Relaxed structures: GaN/In0.125Al0.875N on AlN(0001)

Each layer is strained to the substrate's lattice, and an alloy is one quasirandom cell.

A superlattice of the two layers (Al21Ga24In3N48), relaxed in r2SCAN:
96
Lattice="6.204 0 0 -3.102 5.3728 0 0 0 31.0963" pbc="T T T"
N 0 1.762 0.63
N 3.102 1.786 0.608
N -1.568 4.472 0.65
N 1.568 4.472 0.65
Ga 1.555 0.889 1.325
Ga 4.649 0.889 1.325
Ga 0 3.566 1.295
Ga 3.102 3.565 1.341
N 1.554 0.889 3.27
N 4.65 0.889 3.27
N 0 3.572 3.252
N 3.102 3.57 3.279
Ga 0 1.785 3.94
Ga -1.547 4.468 3.94
Ga 1.547 4.468 3.94
Ga 3.102 1.781 3.954
N 0 1.785 5.888
N 3.102 1.784 5.898
N -1.55 4.471 5.889
N 1.55 4.471 5.889
Ga 1.549 0.888 6.568
Ga 4.655 0.888 6.568
Ga 0 3.576 6.568
Ga 3.102 3.578 6.566
N 1.549 0.891 8.515
N 4.655 0.891 8.515
N 0 3.579 8.514
N 3.102 3.581 8.513
Ga 0 1.79 9.193
Ga 3.102 1.789 9.182
Ga -1.55 4.474 9.193
Ga 1.55 4.474 9.193
N 0 1.793 11.143
N 3.102 1.791 11.124
N -1.549 4.476 11.141
N 1.549 4.476 11.141
Ga 1.556 0.898 11.808
Ga 4.647 0.898 11.808
Ga 0 3.582 11.829
Ga 3.102 3.576 11.81
N 1.561 0.904 13.75
N 4.643 0.904 13.751
N 0 3.583 13.79
N 3.102 3.572 13.75
Ga 0 1.774 14.428
Ga -1.568 4.489 14.428
Ga 1.568 4.49 14.428
Ga 3.102 1.792 14.466
N 0 1.649 16.359
N 3.102 1.792 16.45
N -1.672 4.55 16.361
N 1.672 4.549 16.361
Al 1.54 0.892 17.039
Al 4.664 0.892 17.039
Al 3.102 3.595 17.036
In 0 3.581 17.088
N 3.102 3.594 18.94
N 1.543 0.898 18.953
N 4.661 0.898 18.953
N 0 3.585 19.192
Al 0 1.773 19.643
Al 3.102 1.8 19.56
Al -1.576 4.492 19.627
Al 1.576 4.492 19.627
N 3.102 1.807 21.449
N 0 1.786 21.535
N -1.573 4.489 21.502
N 1.573 4.489 21.502
Al 1.573 0.9 22.099
Al 4.631 0.9 22.099
Al 0 3.61 22.085
Al 3.102 3.58 22.125
N 1.681 0.847 23.957
N 4.523 0.847 23.957
N 3.102 3.576 24.028
N 0 3.729 23.971
Al -1.557 4.501 24.626
Al 1.557 4.501 24.626
In 0 1.789 24.702
Al 3.102 1.789 24.673
N -1.672 4.564 26.514
N 1.672 4.564 26.514
N 3.102 1.794 26.616
N 0 1.668 26.79
Al 3.102 3.603 27.221
Al 1.565 0.883 27.292
Al 4.639 0.883 27.292
In 0 3.645 27.337
N 1.564 0.87 29.199
N 4.64 0.87 29.199
N 3.102 3.58 29.158
N 0 3.575 29.43
Al 0 1.75 29.841
Al 3.102 1.785 29.809
Al -1.573 4.474 29.873
Al 1.573 4.474 29.873
